Relaxed structures from a DFT study of Al(OiPr)3 adsorbed on bare Cu(111)

They can include metastable forms and reference structures, such as a clean host or a free molecule. Learned potentials proposed many of the starting structures, and made any amorphous part.

A slab (AlC9Cu108H21O3), relaxed in r2SCAN+rVV10 with the first 54 atoms held:
142
Lattice="13.0813 0 0 -6.5407 11.3288 0 0 0 30" pbc="T T F"
Cu 2.907 0 5
Cu 7.267 0 5
Cu 11.628 0 5
Cu 0.727 1.259 5
Cu 5.087 1.259 5
Cu 9.448 1.259 5
Cu -1.454 2.518 5
Cu 2.907 2.518 5
Cu 7.267 2.518 5
Cu 0.727 3.776 5
Cu 5.087 3.776 5
Cu 9.448 3.776 5
Cu -1.454 5.035 5
Cu 2.907 5.035 5
Cu 7.267 5.035 5
Cu -3.634 6.294 5
Cu 0.727 6.294 5
Cu 5.087 6.294 5
Cu -1.454 7.553 5
Cu 2.907 7.553 5
Cu 7.267 7.553 5
Cu -3.634 8.811 5
Cu 0.727 8.811 5
Cu 5.087 8.811 5
Cu -5.814 10.07 5
Cu -1.454 10.07 5
Cu 2.907 10.07 5
Cu 1.454 0 7.056
Cu 5.814 0 7.056
Cu 10.174 0 7.056
Cu -0.727 1.259 7.056
Cu 3.634 1.259 7.056
Cu 7.994 1.259 7.056
Cu 1.454 2.518 7.056
Cu 5.814 2.518 7.056
Cu 10.174 2.518 7.056
Cu -0.727 3.776 7.056
Cu 3.634 3.776 7.056
Cu 7.994 3.776 7.056
Cu -2.907 5.035 7.056
Cu 1.454 5.035 7.056
Cu 5.814 5.035 7.056
Cu -0.727 6.294 7.056
Cu 3.634 6.294 7.056
Cu 7.994 6.294 7.056
Cu -2.907 7.553 7.056
Cu 1.454 7.553 7.056
Cu 5.814 7.553 7.056
Cu -5.087 8.811 7.056
Cu -0.727 8.811 7.056
Cu 3.634 8.811 7.056
Cu -2.907 10.07 7.056
Cu 1.454 10.07 7.056
Cu 5.814 10.07 7.056
Cu 2.208 6.285 9.041
Cu 2.171 1.247 9.1
Cu 6.531 1.244 9.097
Cu 10.893 1.247 9.093
Cu 0 2.52 9.14
Cu 4.351 2.505 9.095
Cu 8.711 2.496 9.092
Cu 2.151 3.769 9.138
Cu 6.536 3.759 9.096
Cu 10.896 3.777 9.122
Cu -0.018 5.002 9.119
Cu 4.354 5.018 9.101
Cu 8.71 5.017 9.09
Cu -2.184 6.286 9.12
Cu 6.533 6.28 9.098
Cu 4.357 7.541 9.107
Cu 8.708 7.546 9.089
Cu -0.026 7.551 9.074
Cu -2.185 8.784 9.129
Cu 2.17 8.789 9.106
Cu 6.531 8.801 9.097
Cu -4.371 10.06 9.095
Cu -0.009 10.058 9.101
Cu 4.35 10.055 9.097
Cu -2.189 11.313 9.097
Cu 2.171 11.312 9.098
Cu 6.528 11.318 9.096
Cu 0.805 6.319 10.976
Cu 0.718 1.218 11.129
Cu 5.08 1.232 11.137
Cu 9.425 1.234 11.141
Cu 2.913 2.482 11.126
Cu 7.247 2.492 11.141
Cu 11.587 2.48 11.13
Cu 9.405 3.744 11.126
Cu 5.074 3.755 11.131
Cu 2.916 5.042 11.14
Cu 7.236 5.007 11.139
Cu 5.082 6.277 11.146
Cu 9.366 6.281 11.096
Cu 7.237 7.543 11.14
Cu -3.655 8.793 11.135
Cu 0.718 8.801 11.14
Cu 5.077 8.8 11.142
Cu 7.254 10.048 11.138
Cu -1.467 10.053 11.147
Cu 2.898 10.058 11.139
Cu -3.642 11.299 11.136
Cu 0.715 11.309 11.137
Cu 5.07 11.306 11.133
Cu -1.507 5.015 11.18
Cu -1.452 7.54 11.215
Cu 2.918 7.549 11.166
Cu 0.723 3.745 11.299
O -1.388 6.114 13.038
Al 0.362 5.763 13.256
O 0.534 4.007 13.363
H -3.394 6.173 13.417
H 0.723 1.315 13.54
H 2.889 2.626 13.513
H 2.534 7.769 13.51
H 0.46 9.062 13.914
C -2.462 6.121 14.008
H 10.581 3.971 14.121
H -2.358 8.258 14.237
H -0.678 1.935 14.431
C 0.411 1.863 14.441
C 2.562 3.174 14.409
H 2.99 4.178 14.373
C 1.049 3.235 14.459
O 1.185 6.569 14.512
C 2.031 7.699 14.502
H 1.865 9.854 14.64
C 1.224 8.971 14.694
C -2.457 4.83 14.796
C -2.349 7.363 14.865
H 0.722 1.276 15.308
H 2.961 2.651 15.28
H 0.753 3.759 15.378
H -1.551 4.753 15.406
H 3.685 6.619 15.36
H -1.415 7.347 15.433
H 9.762 4.79 15.464
H 3.797 8.378 15.542
H -3.187 7.419 15.563
C 3.112 7.528 15.552
H 0.721 8.958 15.665
H 2.661 7.45 16.544

A slab (AlC9Cu108H21O3), relaxed in r2SCAN+rVV10 with the first 54 atoms held:
142
Lattice="13.0813 0 0 -6.5407 11.3288 0 0 0 30" pbc="T T F"
Cu 2.907 0 5
Cu 7.267 0 5
Cu 11.628 0 5
Cu 0.727 1.259 5
Cu 5.087 1.259 5
Cu 9.448 1.259 5
Cu -1.454 2.518 5
Cu 2.907 2.518 5
Cu 7.267 2.518 5
Cu 0.727 3.776 5
Cu 5.087 3.776 5
Cu 9.448 3.776 5
Cu -1.454 5.035 5
Cu 2.907 5.035 5
Cu 7.267 5.035 5
Cu -3.634 6.294 5
Cu 0.727 6.294 5
Cu 5.087 6.294 5
Cu -1.454 7.553 5
Cu 2.907 7.553 5
Cu 7.267 7.553 5
Cu -3.634 8.811 5
Cu 0.727 8.811 5
Cu 5.087 8.811 5
Cu -5.814 10.07 5
Cu -1.454 10.07 5
Cu 2.907 10.07 5
Cu 1.454 0 7.056
Cu 5.814 0 7.056
Cu 10.174 0 7.056
Cu -0.727 1.259 7.056
Cu 3.634 1.259 7.056
Cu 7.994 1.259 7.056
Cu 1.454 2.518 7.056
Cu 5.814 2.518 7.056
Cu 10.174 2.518 7.056
Cu -0.727 3.776 7.056
Cu 3.634 3.776 7.056
Cu 7.994 3.776 7.056
Cu -2.907 5.035 7.056
Cu 1.454 5.035 7.056
Cu 5.814 5.035 7.056
Cu -0.727 6.294 7.056
Cu 3.634 6.294 7.056
Cu 7.994 6.294 7.056
Cu -2.907 7.553 7.056
Cu 1.454 7.553 7.056
Cu 5.814 7.553 7.056
Cu -5.087 8.811 7.056
Cu -0.727 8.811 7.056
Cu 3.634 8.811 7.056
Cu -2.907 10.07 7.056
Cu 1.454 10.07 7.056
Cu 5.814 10.07 7.056
Cu 8.693 2.475 9.04
Cu 6.528 1.242 9.108
Cu 2.172 1.25 9.097
Cu 10.898 1.267 9.137
Cu -0.025 2.505 9.139
Cu 4.356 2.506 9.097
Cu -2.166 3.762 9.119
Cu 2.172 3.764 9.095
Cu 6.542 3.761 9.105
Cu -0.02 5.026 9.122
Cu 4.357 5.021 9.098
Cu 8.713 5.045 9.076
Cu -2.193 6.28 9.119
Cu 2.182 6.279 9.092
Cu 6.533 6.283 9.101
Cu -0.001 7.54 9.089
Cu 4.355 7.54 9.097
Cu 8.723 7.528 9.13
Cu -2.192 8.807 9.09
Cu 2.175 8.794 9.096
Cu 6.536 8.797 9.097
Cu -4.37 10.06 9.095
Cu -0.007 10.056 9.098
Cu 4.353 10.058 9.094
Cu -2.19 11.318 9.096
Cu 2.175 11.311 9.101
Cu 6.531 11.318 9.1
Cu 9.356 3.704 10.974
Cu 0.733 1.226 11.129
Cu 5.069 1.242 11.142
Cu 9.405 1.237 11.137
Cu 2.902 2.501 11.133
Cu 0.748 3.773 11.133
Cu 5.069 3.76 11.136
Cu 2.907 5.024 11.142
Cu 7.248 5.019 11.139
Cu 0.744 6.297 11.126
Cu 5.078 6.275 11.137
Cu 2.907 7.539 11.142
Cu 7.256 7.535 11.148
Cu -1.432 7.597 11.095
Cu -3.64 8.801 11.136
Cu 0.735 8.806 11.14
Cu 5.081 8.785 11.136
Cu 7.264 10.043 11.136
Cu -1.463 10.071 11.138
Cu 2.899 10.051 11.133
Cu -3.642 11.309 11.14
Cu 0.711 11.307 11.147
Cu 5.082 11.287 11.125
Cu 7.233 2.49 11.165
Cu -1.44 5.051 11.178
Cu 9.429 6.267 11.221
Cu 11.625 2.486 11.298
O -2.449 5.504 13.038
Al 10.058 3.814 13.254
O -1.595 2.778 13.366
H -1.461 7.251 13.423
H 11.464 0.047 13.515
H 0.617 1.236 13.549
H 7.22 2.987 13.488
H 7.183 5.427 13.918
C -1.902 6.427 14.011
H -0.041 5.349 14.131
H -3.785 7.441 14.233
C 11.157 0.608 14.41
H 10.076 0.755 14.369
C 0.305 1.784 14.45
H 0.801 2.756 14.445
C 11.88 1.939 14.463
C 7.535 3.372 14.486
O 8.939 3.512 14.504
H 5.774 4.625 14.627
C 6.861 4.717 14.689
C -0.803 5.752 14.803
C -3.026 6.972 14.864
H 0.645 1.214 15.317
H 7.604 1.389 15.323
H 4.859 11.326 15.282
H 11.579 2.461 15.383
H -1.207 4.933 15.407
H -3.497 6.166 15.431
H 6.037 2.195 15.502
C 7.118 2.346 15.522
H -0.328 6.467 15.478
H -2.645 7.72 15.562
H 7.127 5.131 15.665
H 7.409 2.681 16.52

A slab (AlC9Cu108H21O3), relaxed in r2SCAN+rVV10 with the first 54 atoms held:
142
Lattice="13.0813 0 0 -6.5407 11.3288 0 0 0 30" pbc="T T F"
Cu 2.907 0 5
Cu 7.267 0 5
Cu 11.628 0 5
Cu 0.727 1.259 5
Cu 5.087 1.259 5
Cu 9.448 1.259 5
Cu -1.454 2.518 5
Cu 2.907 2.518 5
Cu 7.267 2.518 5
Cu 0.727 3.776 5
Cu 5.087 3.776 5
Cu 9.448 3.776 5
Cu -1.454 5.035 5
Cu 2.907 5.035 5
Cu 7.267 5.035 5
Cu -3.634 6.294 5
Cu 0.727 6.294 5
Cu 5.087 6.294 5
Cu -1.454 7.553 5
Cu 2.907 7.553 5
Cu 7.267 7.553 5
Cu -3.634 8.811 5
Cu 0.727 8.811 5
Cu 5.087 8.811 5
Cu -5.814 10.07 5
Cu -1.454 10.07 5
Cu 2.907 10.07 5
Cu 1.454 0 7.056
Cu 5.814 0 7.056
Cu 10.174 0 7.056
Cu -0.727 1.259 7.056
Cu 3.634 1.259 7.056
Cu 7.994 1.259 7.056
Cu 1.454 2.518 7.056
Cu 5.814 2.518 7.056
Cu 10.174 2.518 7.056
Cu -0.727 3.776 7.056
Cu 3.634 3.776 7.056
Cu 7.994 3.776 7.056
Cu -2.907 5.035 7.056
Cu 1.454 5.035 7.056
Cu 5.814 5.035 7.056
Cu -0.727 6.294 7.056
Cu 3.634 6.294 7.056
Cu 7.994 6.294 7.056
Cu -2.907 7.553 7.056
Cu 1.454 7.553 7.056
Cu 5.814 7.553 7.056
Cu -5.087 8.811 7.056
Cu -0.727 8.811 7.056
Cu 3.634 8.811 7.056
Cu -2.907 10.07 7.056
Cu 1.454 10.07 7.056
Cu 5.814 10.07 7.056
Cu 2.17 1.239 9.1
Cu 6.524 1.249 9.104
Cu 10.893 1.246 9.099
Cu -0.006 2.502 9.099
Cu 4.346 2.493 9.071
Cu 8.71 2.505 9.102
Cu 2.177 3.758 9.091
Cu 6.548 3.774 9.097
Cu 10.901 3.764 9.09
Cu -0.002 5.019 9.095
Cu 4.355 5.043 9.096
Cu 8.703 5.024 9.119
Cu -2.179 6.28 9.092
Cu 2.175 6.281 9.101
Cu -0.005 7.54 9.099
Cu 4.361 7.526 9.133
Cu 8.714 7.537 9.095
Cu -2.188 8.796 9.1
Cu 2.172 8.804 9.094
Cu 6.531 8.797 9.095
Cu -4.369 10.053 9.097
Cu -0.009 10.059 9.098
Cu 4.349 10.06 9.095
Cu -2.189 11.314 9.107
Cu 2.168 11.319 9.096
Cu 6.531 11.314 9.1
Cu 6.524 6.267 9.161
Cu 5.056 3.732 11.046
Cu 0.715 1.238 11.141
Cu 9.437 1.236 11.139
Cu 2.884 2.491 11.13
Cu 7.251 2.478 11.134
Cu 11.627 2.492 11.142
Cu 9.479 3.736 11.112
Cu 0.713 3.753 11.141
Cu -1.453 5.016 11.134
Cu 2.876 4.994 11.12
Cu -3.61 6.294 11.115
Cu 0.711 6.272 11.137
Cu -1.454 7.537 11.143
Cu 2.858 7.553 11.122
Cu 7.279 7.569 11.126
Cu -3.635 8.8 11.144
Cu 0.706 8.801 11.141
Cu 5.08 8.82 11.123
Cu -1.465 10.051 11.141
Cu 2.892 10.061 11.134
Cu 7.259 10.062 11.143
Cu -3.65 11.305 11.141
Cu 0.714 11.307 11.143
Cu 5.075 11.317 11.142
Cu 5.066 1.235 11.158
Cu 7.298 5.005 11.216
Cu 5.052 6.291 11.261
O 7.328 4.742 13.24
H 4.772 1.668 13.268
Al 5.579 4.53 13.335
H 3.097 7.129 13.305
O 4.899 6.149 13.372
H 9.213 5.472 13.504
H 4.953 8.722 13.777
C 8.358 5.184 14.139
C 3.875 6.876 14.058
H 7.579 7.193 14.233
C 4.751 1.983 14.344
H 2.61 2.201 14.298
H 9.094 3.18 14.407
O 4.971 3.37 14.422
H 6.826 1.46 14.592
C 4.46 8.169 14.585
H 2.79 5.123 14.699
H 3.16 0.588 14.783
C 3.367 1.657 14.87
C 7.897 6.4 14.915
H 5.7 0.146 14.966
C 5.861 1.224 15.046
C 8.768 4.023 15.02
H 3.674 8.805 14.998
C 3.224 6.027 15.129
H 5.199 7.968 15.363
H 8.707 6.782 15.539
H 7.925 3.699 15.635
H 7.055 6.143 15.565
H 2.435 6.595 15.624
H 9.591 4.313 15.678
H 3.284 1.95 15.92
H 3.96 5.725 15.879
H 5.896 1.498 16.103

A slab (AlC9Cu108H21O3), relaxed in r2SCAN+rVV10 with the first 54 atoms held:
142
Lattice="13.0813 0 0 -6.5407 11.3288 0 0 0 30" pbc="T T F"
Cu 2.907 0 5
Cu 7.267 0 5
Cu 11.628 0 5
Cu 0.727 1.259 5
Cu 5.087 1.259 5
Cu 9.448 1.259 5
Cu -1.454 2.518 5
Cu 2.907 2.518 5
Cu 7.267 2.518 5
Cu 0.727 3.776 5
Cu 5.087 3.776 5
Cu 9.448 3.776 5
Cu -1.454 5.035 5
Cu 2.907 5.035 5
Cu 7.267 5.035 5
Cu -3.634 6.294 5
Cu 0.727 6.294 5
Cu 5.087 6.294 5
Cu -1.454 7.553 5
Cu 2.907 7.553 5
Cu 7.267 7.553 5
Cu -3.634 8.811 5
Cu 0.727 8.811 5
Cu 5.087 8.811 5
Cu -5.814 10.07 5
Cu -1.454 10.07 5
Cu 2.907 10.07 5
Cu 1.454 0 7.056
Cu 5.814 0 7.056
Cu 10.174 0 7.056
Cu -0.727 1.259 7.056
Cu 3.634 1.259 7.056
Cu 7.994 1.259 7.056
Cu 1.454 2.518 7.056
Cu 5.814 2.518 7.056
Cu 10.174 2.518 7.056
Cu -0.727 3.776 7.056
Cu 3.634 3.776 7.056
Cu 7.994 3.776 7.056
Cu -2.907 5.035 7.056
Cu 1.454 5.035 7.056
Cu 5.814 5.035 7.056
Cu -0.727 6.294 7.056
Cu 3.634 6.294 7.056
Cu 7.994 6.294 7.056
Cu -2.907 7.553 7.056
Cu 1.454 7.553 7.056
Cu 5.814 7.553 7.056
Cu -5.087 8.811 7.056
Cu -0.727 8.811 7.056
Cu 3.634 8.811 7.056
Cu -2.907 10.07 7.056
Cu 1.454 10.07 7.056
Cu 5.814 10.07 7.056
Cu 6.54 1.248 9.092
Cu 10.895 1.246 9.108
Cu 2.175 1.255 9.112
Cu -0.014 2.496 9.075
Cu 4.341 2.501 9.124
Cu 8.717 2.506 9.099
Cu 2.197 3.763 9.131
Cu 6.534 3.764 9.093
Cu 10.899 3.762 9.106
Cu -0.014 5.03 9.068
Cu 4.337 5.022 9.132
Cu 8.716 5.021 9.098
Cu -2.19 6.285 9.098
Cu 2.176 6.267 9.127
Cu 6.536 6.278 9.095
Cu -0.008 7.542 9.097
Cu 4.352 7.54 9.098
Cu 8.712 7.539 9.099
Cu -2.19 8.798 9.098
Cu 2.169 8.802 9.092
Cu 6.531 8.794 9.097
Cu -4.374 10.052 9.09
Cu -0.008 10.061 9.098
Cu 4.353 10.057 9.097
Cu -2.189 11.316 9.094
Cu 2.174 11.317 9.097
Cu 6.534 11.313 9.101
Cu 0.681 3.763 11.05
Cu 0.691 1.238 11.129
Cu 5.108 1.213 11.114
Cu 9.435 1.24 11.14
Cu 7.266 2.494 11.14
Cu 5.113 3.756 11.124
Cu 9.431 3.76 11.139
Cu -1.477 5.026 11.133
Cu 7.265 5.02 11.139
Cu 0.679 6.278 11.121
Cu 5.098 6.293 11.124
Cu 9.434 6.274 11.139
Cu -1.473 7.538 11.144
Cu 7.261 7.537 11.142
Cu 2.897 7.574 11.118
Cu -3.648 8.782 11.141
Cu 0.712 8.793 11.134
Cu 5.082 8.802 11.139
Cu -1.459 10.04 11.139
Cu 7.255 10.05 11.138
Cu 2.897 10.062 11.137
Cu -3.641 11.266 11.107
Cu 0.724 11.304 11.143
Cu 5.073 11.307 11.145
Cu 2.909 2.465 11.212
Cu 11.607 2.501 11.16
Cu 2.901 5.043 11.26
H -1.245 2.957 13.245
O 2.713 2.29 13.251
Al 1.655 3.697 13.335
H 2.609 7.157 13.317
O 2.698 5.108 13.376
H 4.302 1.029 13.46
H 4.935 6.386 13.764
C 3.667 1.654 14.115
H 5.014 3.339 14.059
C 2.801 6.358 14.065
H -0.144 1.026 14.296
C -0.937 3.031 14.322
O 0.319 3.657 14.395
H 2.333 0.017 14.534
H -1.999 4.888 14.556
C 4.216 6.522 14.578
H 0.746 6.383 14.729
H 11.235 1.124 14.774
C 4.542 2.684 14.797
C -0.873 1.614 14.861
H 10.113 3.449 14.924
C -1.974 3.895 15.012
H 4.359 7.522 14.992
C 2.93 0.75 15.081
C 1.75 6.473 15.148
H 5.327 2.193 15.377
H 4.432 5.783 15.354
H 3.948 3.303 15.477
H 1.836 7.439 15.649
H 3.637 0.216 15.72
H 2.261 1.339 15.715
H -0.574 1.622 15.912
H 1.878 5.683 15.892
H -1.728 4.006 16.071

The free adsorbate (AlC9H21O3), relaxed in r2SCAN+rVV10:
34
AlC9H21O3
Al 0.029 0.005 -0.161
C 1.968 -2.643 -1.059
C 1.01 -2.644 0.12
C 0.349 -3.995 0.32
O -0.013 -1.676 -0.079
H 2.436 -1.663 -1.171
H 2.758 -3.384 -0.921
H 1.426 -2.883 -1.977
H 1.572 -2.384 1.029
H 1.094 -4.768 0.514
H -0.343 -3.959 1.162
H -0.214 -4.268 -0.575
C 3.325 2.298 0.355
C 1.823 2.192 0.17
C 1.059 2.857 1.303
O 1.483 0.814 0.087
H 3.845 1.799 -0.464
H 3.618 1.818 1.291
H 3.641 3.342 0.384
H 1.545 2.681 -0.775
H 1.311 3.917 1.376
H -0.018 2.774 1.14
H 1.311 2.378 2.252
C -3.26 -0.268 0.483
C -2.722 0.48 -0.725
C -3.529 1.728 -1.031
O -1.372 0.87 -0.504
H -3.224 0.377 1.365
H -2.667 -1.163 0.676
H -4.297 -0.573 0.324
H -2.757 -0.188 -1.596
H -4.568 1.475 -1.249
H -3.507 2.403 -0.173
H -3.109 2.252 -1.89

A slab (AlC9Cu108H21O3), relaxed in rev-vdW-DF2 with the first 54 atoms held:
142
Lattice="13.2553 0 0 -6.6277 11.4794 0 0 0 30.399" pbc="T T F"
Cu 2.946 0 5.066
Cu 7.364 0 5.066
Cu 11.783 0 5.066
Cu 0.737 1.276 5.066
Cu 5.155 1.276 5.066
Cu 9.574 1.276 5.066
Cu -1.473 2.551 5.066
Cu 2.946 2.551 5.066
Cu 7.364 2.551 5.066
Cu 0.737 3.826 5.066
Cu 5.155 3.826 5.066
Cu 9.574 3.826 5.066
Cu -1.473 5.102 5.066
Cu 2.946 5.102 5.066
Cu 7.364 5.102 5.066
Cu -3.682 6.378 5.066
Cu 0.737 6.378 5.066
Cu 5.155 6.378 5.066
Cu -1.473 7.654 5.066
Cu 2.946 7.654 5.066
Cu 7.364 7.654 5.066
Cu -3.682 8.928 5.066
Cu 0.737 8.928 5.066
Cu 5.155 8.928 5.066
Cu -5.891 10.204 5.066
Cu -1.473 10.204 5.066
Cu 2.946 10.204 5.066
Cu 1.473 0 7.15
Cu 5.891 0 7.15
Cu 10.309 0 7.15
Cu -0.737 1.276 7.15
Cu 3.682 1.276 7.15
Cu 8.1 1.276 7.15
Cu 1.473 2.551 7.15
Cu 5.891 2.551 7.15
Cu 10.309 2.551 7.15
Cu -0.737 3.826 7.15
Cu 3.682 3.826 7.15
Cu 8.1 3.826 7.15
Cu -2.946 5.102 7.15
Cu 1.473 5.102 7.15
Cu 5.891 5.102 7.15
Cu -0.737 6.378 7.15
Cu 3.682 6.378 7.15
Cu 8.1 6.378 7.15
Cu -2.946 7.654 7.15
Cu 1.473 7.654 7.15
Cu 5.891 7.654 7.15
Cu -5.155 8.928 7.15
Cu -0.737 8.928 7.15
Cu 3.682 8.928 7.15
Cu -2.946 10.204 7.15
Cu 1.473 10.204 7.15
Cu 5.891 10.204 7.15
Cu 2.197 1.259 9.216
Cu 6.616 1.256 9.217
Cu 11.035 1.26 9.211
Cu 4.407 2.534 9.213
Cu 8.825 2.526 9.212
Cu 6.62 3.805 9.216
Cu 11.039 3.824 9.243
Cu -0.02 5.064 9.243
Cu 4.409 5.08 9.22
Cu 8.822 5.079 9.207
Cu -2.215 6.364 9.238
Cu 2.231 6.364 9.164
Cu 6.617 6.36 9.217
Cu -0.026 7.644 9.195
Cu 4.413 7.637 9.226
Cu 8.821 7.643 9.207
Cu -2.216 8.898 9.245
Cu 2.197 8.904 9.222
Cu 6.616 8.914 9.216
Cu -4.431 10.19 9.214
Cu -0.012 10.188 9.22
Cu 4.406 10.185 9.216
Cu -2.221 11.459 9.217
Cu 2.198 11.459 9.218
Cu 6.612 11.464 9.213
Cu -0.002 2.551 9.259
Cu 2.177 3.815 9.255
Cu 0.806 6.393 11.137
Cu 9.488 6.358 11.239
Cu 0.723 1.226 11.272
Cu 5.143 1.242 11.287
Cu 9.547 1.245 11.292
Cu 2.947 2.507 11.269
Cu 7.339 2.518 11.291
Cu 11.738 2.507 11.277
Cu 5.137 3.798 11.281
Cu 9.527 3.789 11.276
Cu -1.531 5.077 11.332
Cu 2.949 5.099 11.286
Cu 7.328 5.067 11.289
Cu 5.145 6.354 11.296
Cu 2.951 7.644 11.311
Cu 7.33 7.636 11.291
Cu -3.706 8.901 11.284
Cu 0.724 8.911 11.285
Cu 5.141 8.911 11.292
Cu -1.49 10.179 11.297
Cu 2.932 10.185 11.288
Cu 7.347 10.174 11.289
Cu -3.695 11.442 11.286
Cu 0.72 11.451 11.288
Cu 5.134 11.45 11.283
Cu -1.475 7.636 11.353
Cu 0.731 3.783 11.454
O -1.402 6.168 13.242
Al 0.358 5.828 13.442
O 0.561 4.065 13.548
H -3.414 6.227 13.636
H 2.515 7.87 13.643
H 2.886 2.616 13.721
H 0.651 1.361 13.765
C -2.472 6.188 14.225
H 0.559 9.239 14.317
H 10.757 4.027 14.377
H -2.383 8.341 14.421
C 2.57 3.181 14.619
H 3.035 4.177 14.584
C 0.37 1.934 14.669
H -0.724 2.04 14.677
C 1.054 3.29 14.663
O 1.19 6.662 14.689
C 2.097 7.752 14.678
C -2.461 4.906 15.04
C 1.376 9.046 15.031
H 2.067 9.903 14.996
C -2.361 7.448 15.065
H 3.777 6.529 15.293
H 0.677 1.345 15.547
H 2.949 2.644 15.502
H 0.77 3.843 15.58
C 3.264 7.45 15.608
H -1.419 7.451 15.635
H 3.994 8.273 15.596
H -1.552 4.843 15.66
H 9.923 4.873 15.711
H -3.203 7.51 15.772
H 0.945 8.979 16.043
H 2.903 7.313 16.639

A slab (AlC9Cu108H21O3), relaxed in vdW-DF2 with the first 54 atoms held:
142
Lattice="13.7917 0 0 -6.8958 11.9439 0 0 0 31.629" pbc="T T F"
Cu 3.065 0 5.271
Cu 7.662 0 5.271
Cu 12.259 0 5.271
Cu 0.766 1.327 5.271
Cu 5.363 1.327 5.271
Cu 9.961 1.327 5.271
Cu -1.533 2.655 5.271
Cu 3.065 2.655 5.271
Cu 7.662 2.655 5.271
Cu 0.767 3.981 5.271
Cu 5.363 3.981 5.271
Cu 9.961 3.981 5.271
Cu -1.533 5.308 5.271
Cu 3.065 5.308 5.271
Cu 7.662 5.308 5.271
Cu -3.831 6.636 5.271
Cu 0.766 6.636 5.271
Cu 5.363 6.636 5.271
Cu -1.533 7.963 5.271
Cu 3.065 7.963 5.271
Cu 7.662 7.963 5.271
Cu -3.831 9.289 5.271
Cu 0.767 9.289 5.271
Cu 5.363 9.289 5.271
Cu -6.13 10.617 5.271
Cu -1.533 10.617 5.271
Cu 3.065 10.617 5.271
Cu 1.533 0 7.439
Cu 6.13 0 7.439
Cu 10.726 0 7.439
Cu -0.766 1.327 7.439
Cu 3.831 1.327 7.439
Cu 8.428 1.327 7.439
Cu 1.533 2.655 7.439
Cu 6.13 2.655 7.439
Cu 10.726 2.655 7.439
Cu -0.766 3.981 7.439
Cu 3.831 3.981 7.439
Cu 8.428 3.981 7.439
Cu -3.065 5.308 7.439
Cu 1.533 5.308 7.439
Cu 6.13 5.308 7.439
Cu -0.767 6.636 7.439
Cu 3.831 6.636 7.439
Cu 8.428 6.636 7.439
Cu -3.065 7.963 7.439
Cu 1.533 7.963 7.439
Cu 6.13 7.963 7.439
Cu -5.363 9.289 7.439
Cu -0.767 9.289 7.439
Cu 3.831 9.289 7.439
Cu -3.065 10.617 7.439
Cu 1.533 10.617 7.439
Cu 6.13 10.617 7.439
Cu 2.279 1.297 9.577
Cu 6.882 1.297 9.586
Cu 11.477 1.302 9.576
Cu -0.005 2.649 9.633
Cu 4.588 2.629 9.575
Cu 9.181 2.619 9.579
Cu 2.262 3.958 9.617
Cu 6.885 3.952 9.586
Cu 11.487 3.977 9.631
Cu 4.579 5.279 9.585
Cu 9.174 5.275 9.576
Cu -2.305 6.595 9.612
Cu 2.284 6.608 9.564
Cu 6.879 6.608 9.587
Cu -0.016 7.934 9.563
Cu 4.58 7.933 9.592
Cu 9.173 7.944 9.572
Cu -2.319 9.264 9.581
Cu 2.28 9.256 9.592
Cu 6.874 9.261 9.586
Cu -4.62 10.593 9.584
Cu -0.018 10.59 9.588
Cu 4.577 10.587 9.587
Cu -2.315 11.918 9.584
Cu 2.283 11.914 9.589
Cu 6.87 11.914 9.576
Cu -0.029 5.259 9.663
Cu 0.745 1.24 11.716
Cu 5.352 1.276 11.746
Cu 3.083 2.573 11.7
Cu 12.209 2.585 11.728
Cu 5.342 3.938 11.742
Cu 9.895 3.924 11.729
Cu 3.073 5.294 11.724
Cu 0.772 6.64 11.708
Cu 9.871 6.612 11.694
Cu -1.555 7.969 11.709
Cu -3.863 9.249 11.741
Cu 0.743 9.267 11.742
Cu 7.634 10.564 11.75
Cu -3.852 11.885 11.744
Cu 5.333 11.893 11.745
Cu 9.928 1.28 11.752
Cu 7.629 2.607 11.752
Cu 7.62 5.262 11.752
Cu 5.346 6.597 11.756
Cu 3.054 7.933 11.757
Cu 7.62 7.928 11.752
Cu 5.336 9.253 11.753
Cu -1.56 10.586 11.751
Cu 3.041 10.579 11.752
Cu 0.745 11.903 11.751
Cu 0.788 3.875 11.896
Cu -1.626 5.285 11.875
O -1.482 5.705 14.049
O 1.034 4.262 14.071
Al 0.28 5.875 14.104
H 0.522 1.556 14.41
H 2.979 2.366 14.422
H 10.292 5.897 14.375
H 2.627 7.759 14.429
H -2.483 8.15 14.68
H 1.095 9.647 14.946
C -2.585 5.998 14.972
H -0.728 2.554 15.173
C 0.309 2.221 15.253
C 2.742 2.992 15.288
C 1.27 3.416 15.254
H 3.398 3.865 15.27
O 0.864 7.014 15.255
C 2.087 7.769 15.392
C -2.494 7.433 15.505
H 11.12 3.939 15.661
C 1.732 9.223 15.727
H 2.635 9.836 15.805
H 1.062 4.039 16.134
C -2.603 4.943 16.086
H -1.585 7.574 16.094
H -3.362 7.652 16.134
H 0.42 1.645 16.176
H 2.952 2.415 16.193
H 3.237 6.092 16.166
C 2.986 7.117 16.452
H 3.918 7.677 16.566
H -1.693 5.008 16.691
H 10.33 5.098 16.744
H 1.191 9.271 16.676
H 2.473 7.091 17.418

The free adsorbate (AlC9H21O3), relaxed in rev-vdW-DF2:
34
AlC9H21O3
Al -0.002 -0.001 0
C 3.138 -1.194 -0.582
C 2.784 0.289 -0.589
C 3.182 0.98 0.711
O 1.392 0.471 -0.846
H 2.826 -1.666 -1.524
H 4.222 -1.339 -0.465
H 2.63 -1.701 0.254
H 3.314 0.777 -1.428
H 4.268 0.914 0.874
H 2.902 2.043 0.681
H 2.675 0.504 1.564
C -1.504 0.37 -3.035
C -1.957 1.1 -1.775
C -1.459 2.541 -1.737
O -1.537 0.394 -0.608
H -1.866 -0.668 -3.026
H -0.404 0.361 -3.093
H -1.894 0.864 -3.937
H -3.062 1.106 -1.746
H -1.847 3.114 -2.592
H -1.788 3.035 -0.812
H -0.358 2.563 -1.778
C -1.664 -0.258 2.96
C -0.828 -1.386 2.364
C -1.692 -2.441 1.683
O 0.14 -0.865 1.453
H -2.256 0.232 2.172
H -1.013 0.492 3.432
H -2.356 -0.643 3.724
H -0.252 -1.868 3.176
H -2.385 -2.905 2.399
H -2.285 -1.982 0.876
H -1.061 -3.232 1.251
